Relaxed crystal structures

Mg2NiH4 (Imm2), relaxed in r2SCAN:
{"group": "Imm2", "cell": {"a": 4.499, "b": 6.346, "c": 4.544}, "sites": [["Mg", "4d", 0, 0.2523, 0], ["Ni", "2a", 0, 0, 0.4693], ["H", "4c", 0.2554, 0, 0.2478], ["H", "4d", 0, 0.2274, 0.5604]]}

Sr2FeH6 (Fm-3m), relaxed in r2SCANh:
{"group": "Fm-3m", "cell": {"a": 7.391}, "sites": [["Sr", "8c", 0.25, 0.25, 0.25], ["Fe", "4a", 0, 0, 0], ["H", "24e", 0.219, 0, 0]]}

BeAlH5 (P21), relaxed in r2SCAN:
{"group": "P2_1", "cell": {"a": 4.654, "b": 4.276, "c": 6.213, "beta": 92.85}, "sites": [["Be", "2a", -0.0022, 0, 0.3799], ["Al", "2a", 0.2439, 0.7603, 0.0008], ["H", "2a", 0.0547, 0.4533, 0.0896], ["H", "2a", 0.1238, 0.2349, 0.5173], ["H", "2a", 0.2509, 0.6078, 0.7452], ["H", "2a", 0.2384, 0.9156, 0.2556], ["H", "2a", 0.4492, 0.0652, 0.9198]]}

Ca2RuH4 (Cmcm), relaxed in r2SCAN:
{"group": "Cmcm", "cell": {"a": 7.467, "b": 9.58, "c": 5.134}, "sites": [["Ca", "8g", 0.2231, 0.8632, 0.25], ["Ru", "4c", 0, 0.1228, 0.25], ["H", "8g", 0.2311, 0.1129, 0.25], ["H", "8f", 0, 0.2516, 0.4821]]}
